Relaxed structures: Fd-3m Ge(100) on F-43m AlSb(100)

5 cells of Ge(100) on 4 of AlSb(100), with [01-3] along [01-1]; the film is strained by −2.5% and −2.5% in the plane and +2.4% along its normal. The learned potential PET-MAD placed the film on the substrate, for up to three pairs of terminations. DFT then relaxed up to 6 Å on each side of the interface, with the rest of the substrate held and the rest of the film rigid, and the same atoms of each slab alone.

The interface (Al32Ge80H10Sb32), relaxed in r2SCAN+rVV10:
154
Lattice="0 8.7189 0 -8.7189 0 0 0 0 60.48" pbc="T T F"
Sb -6.259 0.012 6.877
Sb -2.444 0.012 6.871
Sb -6.804 4.372 6.871
Sb -1.899 4.371 6.877
Al -8.712 0.039 7.609
Al -4.352 4.399 7.609
Al -6.523 2.194 8.457
Al -2.176 2.189 8.457
Al -6.535 6.549 8.457
Al -2.163 6.553 8.457
Sb -8.709 2.143 10.049
Sb -4.349 6.503 10.049
Sb -4.35 2.217 10.055
Sb -8.709 6.577 10.055
Al -4.359 0 11.587
Al 0 0 11.587
Al -4.359 4.359 11.587
Al 0 4.359 11.587
Sb -6.539 0 13.128
Sb -2.18 0 13.128
Sb -6.539 4.359 13.128
Sb -2.18 4.359 13.128
Al -6.539 2.18 14.67
Al -2.18 2.18 14.67
Al -6.539 6.539 14.67
Al -2.18 6.539 14.67
Sb -4.359 2.18 16.211
Sb 0 2.18 16.211
Sb -4.359 6.539 16.211
Sb 0 6.539 16.211
Al -4.359 0 17.752
Al 0 0 17.752
Al -4.359 4.359 17.752
Al 0 4.359 17.752
Sb -6.539 0 19.293
Sb -2.18 0 19.293
Sb -6.539 4.359 19.293
Sb -2.18 4.359 19.293
Al -6.539 2.18 20.835
Al -2.18 2.18 20.835
Al -6.539 6.539 20.835
Al -2.18 6.539 20.835
Sb -4.359 2.18 22.376
Sb 0 2.18 22.376
Sb -4.359 6.539 22.376
Sb 0 6.539 22.376
Al -4.359 0 23.917
Al 0 0 23.917
Al -4.359 4.359 23.917
Al 0 4.359 23.917
Sb -6.576 4.367 25.419
Sb -2.134 4.347 25.5
Sb -2.184 8.649 25.473
Sb -6.53 8.679 25.456
Al -6.371 2.193 26.91
Al -2.141 2.094 27.002
Al -6.67 6.493 27.02
Al -2.355 6.517 27.109
Sb -4.252 2.674 28.409
Sb -8.411 1.776 28.587
Sb -0.147 6.581 28.648
Sb -4.607 6.551 28.657
Al -0.684 4.072 29.275
Al -4.663 0.382 29.564
Ge -6.668 1.484 30.812
Ge -4.461 5.173 31.038
Ge -2.275 3.924 31.109
Ge -0.717 7.436 31.161
Ge -2.924 8.655 31.217
Ge -6.05 3.553 32.133
Ge -7.885 0.147 32.407
Ge -2.548 1.934 32.505
Ge -0.955 5.406 32.518
Ge -4.2 7.088 32.565
Ge -7.742 4.518 33.712
Ge -4.409 2.722 33.83
Ge -6.098 7.949 33.819
Ge -0.781 1.125 33.935
Ge -2.569 6.24 34.094
Ge -5.225 0.975 35.297
Ge -8.603 2.852 35.315
Ge -3.486 4.426 35.345
Ge -6.929 6.215 35.283
Ge -1.665 8.063 35.356
Ge -3.438 0.146 36.758
Ge -6.926 1.89 36.758
Ge -1.695 3.634 36.758
Ge -5.182 5.377 36.758
Ge -8.67 7.121 36.758
Ge -7.798 0.146 38.207
Ge -2.567 1.89 38.207
Ge -6.054 3.634 38.207
Ge -0.823 5.377 38.207
Ge -4.31 7.121 38.207
Ge -0.823 1.018 39.656
Ge -4.31 2.762 39.656
Ge -7.798 4.506 39.656
Ge -2.567 6.249 39.656
Ge -6.054 7.993 39.656
Ge -5.182 1.018 41.105
Ge -8.67 2.762 41.105
Ge -3.438 4.506 41.105
Ge -6.926 6.249 41.105
Ge -1.695 7.993 41.105
Ge -3.438 0.146 42.554
Ge -6.926 1.89 42.554
Ge -1.695 3.634 42.554
Ge -5.182 5.377 42.554
Ge -8.67 7.121 42.554
Ge -7.798 0.146 44.003
Ge -2.567 1.89 44.003
Ge -6.054 3.634 44.003
Ge -0.823 5.377 44.003
Ge -4.31 7.121 44.003
Ge -0.823 1.018 45.452
Ge -4.31 2.762 45.452
Ge -7.798 4.506 45.452
Ge -2.567 6.249 45.452
Ge -6.054 7.993 45.452
Ge -5.182 1.018 46.901
Ge -8.67 2.762 46.901
Ge -3.438 4.506 46.901
Ge -6.926 6.249 46.901
Ge -1.695 7.993 46.901
Ge -3.44 0.142 48.349
Ge -6.927 1.886 48.349
Ge -1.696 3.63 48.349
Ge -5.183 5.374 48.349
Ge -8.671 7.117 48.349
Ge -7.796 0.14 49.797
Ge -2.565 1.884 49.797
Ge -6.053 3.628 49.797
Ge -0.821 5.372 49.797
Ge -4.309 7.115 49.797
Ge -0.822 1.01 51.237
Ge -4.31 2.754 51.237
Ge -7.797 4.498 51.237
Ge -2.566 6.241 51.237
Ge -6.053 7.985 51.237
Ge -5.19 1.012 52.647
Ge -8.678 2.756 52.647
Ge -3.446 4.5 52.647
Ge -6.934 6.244 52.647
Ge -1.702 7.987 52.647
H -4.14 0.492 53.609
H -6.248 1.551 53.588
H -7.628 2.236 53.609
H -1.016 3.295 53.588
H -2.396 3.98 53.609
H -4.504 5.039 53.588
H -5.884 5.723 53.609
H -7.992 6.783 53.588
H -0.653 7.467 53.609
H -2.76 8.526 53.588

The strained slab of Fd-3m Ge(100) alone (Ge80H10), relaxed in r2SCAN+rVV10:
90
Lattice="0 8.7189 0 -8.7189 0 0 0 0 36" pbc="T T F"
Ge -6.545 1.712 6.647
Ge -5.656 5.528 6.629
Ge -0.973 3.22 6.806
Ge -4.385 0.59 7.386
Ge -7.749 6.626 7.459
Ge -2.598 2.028 8.234
Ge -6.052 3.615 8.223
Ge -4.45 7.019 8.232
Ge -7.688 0.202 8.268
Ge -0.838 5.2 8.256
Ge -0.846 0.972 9.642
Ge -2.573 6.255 9.642
Ge -4.315 2.88 9.762
Ge -7.766 4.373 9.777
Ge -6.046 7.989 9.852
Ge -1.704 7.968 11.143
Ge -5.154 1.076 11.195
Ge -8.717 2.676 11.19
Ge -3.402 4.565 11.203
Ge -6.943 6.186 11.201
Ge -3.44 0.131 12.629
Ge -6.928 1.875 12.629
Ge -1.697 3.618 12.629
Ge -5.184 5.362 12.629
Ge -8.672 7.106 12.629
Ge -7.8 0.131 14.078
Ge -2.568 1.875 14.078
Ge -6.056 3.618 14.078
Ge -0.825 5.362 14.078
Ge -4.312 7.106 14.078
Ge -0.825 1.003 15.527
Ge -4.312 2.747 15.527
Ge -7.8 4.49 15.527
Ge -2.568 6.234 15.527
Ge -6.056 7.978 15.527
Ge -5.184 1.003 16.976
Ge -8.672 2.747 16.976
Ge -3.44 4.49 16.976
Ge -6.928 6.234 16.976
Ge -1.697 7.978 16.976
Ge -3.44 0.131 18.425
Ge -6.928 1.875 18.425
Ge -1.697 3.618 18.425
Ge -5.184 5.362 18.425
Ge -8.672 7.106 18.425
Ge -7.8 0.131 19.874
Ge -2.568 1.875 19.874
Ge -6.056 3.618 19.874
Ge -0.825 5.362 19.874
Ge -4.312 7.106 19.874
Ge -0.825 1.003 21.323
Ge -4.312 2.747 21.323
Ge -7.8 4.49 21.323
Ge -2.568 6.234 21.323
Ge -6.056 7.978 21.323
Ge -5.184 1.003 22.771
Ge -8.672 2.747 22.771
Ge -3.44 4.49 22.771
Ge -6.928 6.234 22.771
Ge -1.697 7.978 22.771
Ge -3.442 0.127 24.219
Ge -6.929 1.871 24.219
Ge -1.698 3.615 24.219
Ge -5.185 5.358 24.219
Ge -8.673 7.102 24.219
Ge -7.798 0.125 25.668
Ge -2.567 1.869 25.668
Ge -6.055 3.612 25.668
Ge -0.823 5.356 25.668
Ge -4.311 7.1 25.668
Ge -0.824 0.995 27.108
Ge -4.312 2.739 27.108
Ge -7.799 4.482 27.108
Ge -2.568 6.226 27.108
Ge -6.055 7.97 27.108
Ge -5.192 0.997 28.518
Ge -8.68 2.741 28.518
Ge -3.448 4.484 28.518
Ge -6.936 6.228 28.518
Ge -1.704 7.972 28.518
H -4.142 0.477 29.48
H -6.25 1.536 29.459
H -7.63 2.221 29.48
H -1.018 3.28 29.459
H -2.398 3.964 29.48
H -4.506 5.024 29.459
H -5.886 5.708 29.48
H -7.993 6.767 29.459
H -0.654 7.452 29.48
H -2.762 8.511 29.459

The interface (Al32Ge80H10Sb32), relaxed in r2SCAN+rVV10:
154
Lattice="0 8.7189 0 -8.7189 0 0 0 0 64" pbc="T T F"
Sb -2.275 0.003 7.779
Sb -6.635 4.363 7.779
Al -2.163 1.557 9.787
Al -6.527 2.814 9.793
Al -6.522 5.917 9.787
Al -2.167 7.173 9.793
Sb -8.706 2.181 11.188
Sb -4.342 2.196 11.182
Sb -4.346 6.54 11.188
Sb -8.702 6.556 11.182
Al -8.699 0.006 12.745
Al -4.381 0.01 12.733
Al -4.339 4.366 12.745
Al -0.022 4.369 12.733
Sb -6.539 0 14.273
Sb -2.18 0 14.273
Sb -6.539 4.359 14.273
Sb -2.18 4.359 14.273
Al -6.539 2.18 15.814
Al -2.18 2.18 15.814
Al -6.539 6.539 15.814
Al -2.18 6.539 15.814
Sb -4.359 2.18 17.355
Sb 0 2.18 17.355
Sb -4.359 6.539 17.355
Sb 0 6.539 17.355
Al -4.359 0 18.897
Al 0 0 18.897
Al -4.359 4.359 18.897
Al 0 4.359 18.897
Sb -6.539 0 20.438
Sb -2.18 0 20.438
Sb -6.539 4.359 20.438
Sb -2.18 4.359 20.438
Al -6.539 2.18 21.979
Al -2.18 2.18 21.979
Al -6.539 6.539 21.979
Al -2.18 6.539 21.979
Sb -4.359 2.18 23.521
Sb 0 2.18 23.521
Sb -4.359 6.539 23.521
Sb 0 6.539 23.521
Al -4.359 0 25.062
Al 0 0 25.062
Al -4.359 4.359 25.062
Al 0 4.359 25.062
Sb -6.539 0 26.603
Sb -2.18 0 26.603
Sb -6.539 4.359 26.603
Sb -2.18 4.359 26.603
Al -6.7 2.178 28.103
Al -6.448 6.573 28.138
Al -2.184 2.198 28.2
Al -2.043 6.483 28.159
Sb -4.543 2.241 29.588
Sb -4.258 6.463 29.621
Sb -8.566 6.633 29.723
Sb -0.038 2.225 29.811
Al -0.728 0.006 31.198
Al -4.62 4.337 31.165
Al -8.435 4.489 31.288
Al -3.237 8.091 31.547
Sb -5.589 0.527 31.577
Sb -2.209 4.44 32.33
Ge -6.561 4.296 33.25
Ge -0.206 0.334 33.607
Ge -3.223 6.594 33.554
Ge -5.436 2.057 33.684
Ge -1.399 2.571 33.965
Ge -5.15 5.758 34.826
Ge -6.96 0.699 35.034
Ge -1.613 7.615 35.038
Ge -8.498 3.994 35.076
Ge -3.478 2.279 35.155
Ge -6.055 7.526 36.312
Ge -0.704 5.838 36.409
Ge -2.631 0.494 36.55
Ge -4.261 4.147 36.464
Ge -7.711 2.33 36.626
Ge -0.845 1.443 37.923
Ge -2.479 4.972 37.883
Ge -7.73 6.693 37.892
Ge -4.377 8.36 37.919
Ge -5.949 3.229 37.96
Ge -5.14 1.455 39.355
Ge -1.652 3.199 39.355
Ge -6.884 4.943 39.355
Ge -3.396 6.687 39.355
Ge -8.627 8.43 39.355
Ge -6.884 0.583 40.803
Ge -3.396 2.327 40.803
Ge -8.627 4.071 40.803
Ge -5.14 5.815 40.803
Ge -1.652 7.558 40.803
Ge -2.524 0.583 42.252
Ge -7.755 2.327 42.252
Ge -4.268 4.071 42.252
Ge -0.78 5.815 42.252
Ge -6.012 7.558 42.252
Ge -0.78 1.455 43.701
Ge -6.012 3.199 43.701
Ge -2.524 4.943 43.701
Ge -7.755 6.687 43.701
Ge -4.268 8.43 43.701
Ge -5.14 1.455 45.15
Ge -1.652 3.199 45.15
Ge -6.884 4.943 45.15
Ge -3.396 6.687 45.15
Ge -8.627 8.43 45.15
Ge -6.884 0.583 46.599
Ge -3.396 2.327 46.599
Ge -8.627 4.071 46.599
Ge -5.14 5.815 46.599
Ge -1.652 7.558 46.599
Ge -2.524 0.583 48.048
Ge -7.755 2.327 48.048
Ge -4.268 4.071 48.048
Ge -0.78 5.815 48.048
Ge -6.012 7.558 48.048
Ge -0.78 1.455 49.497
Ge -6.012 3.199 49.497
Ge -2.524 4.943 49.497
Ge -7.755 6.687 49.497
Ge -4.268 8.43 49.497
Ge -5.136 1.456 50.945
Ge -1.649 3.2 50.945
Ge -6.88 4.944 50.945
Ge -3.392 6.688 50.945
Ge -8.624 8.431 50.945
Ge -6.878 0.582 52.393
Ge -3.39 2.326 52.393
Ge -8.621 4.069 52.393
Ge -5.134 5.813 52.393
Ge -1.646 7.557 52.393
Ge -2.516 0.583 53.833
Ge -7.747 2.326 53.833
Ge -4.26 4.07 53.833
Ge -0.772 5.814 53.833
Ge -6.004 7.558 53.833
Ge -0.775 1.463 55.243
Ge -6.006 3.207 55.243
Ge -2.518 4.95 55.243
Ge -7.75 6.694 55.243
Ge -4.262 8.438 55.243
H -0.254 0.413 56.205
H -4.801 0.777 56.184
H -5.486 2.157 56.205
H -1.314 2.521 56.184
H -1.998 3.901 56.205
H -6.545 4.264 56.184
H -7.229 5.644 56.205
H -3.057 6.008 56.184
H -3.742 7.388 56.205
H -8.289 7.752 56.184
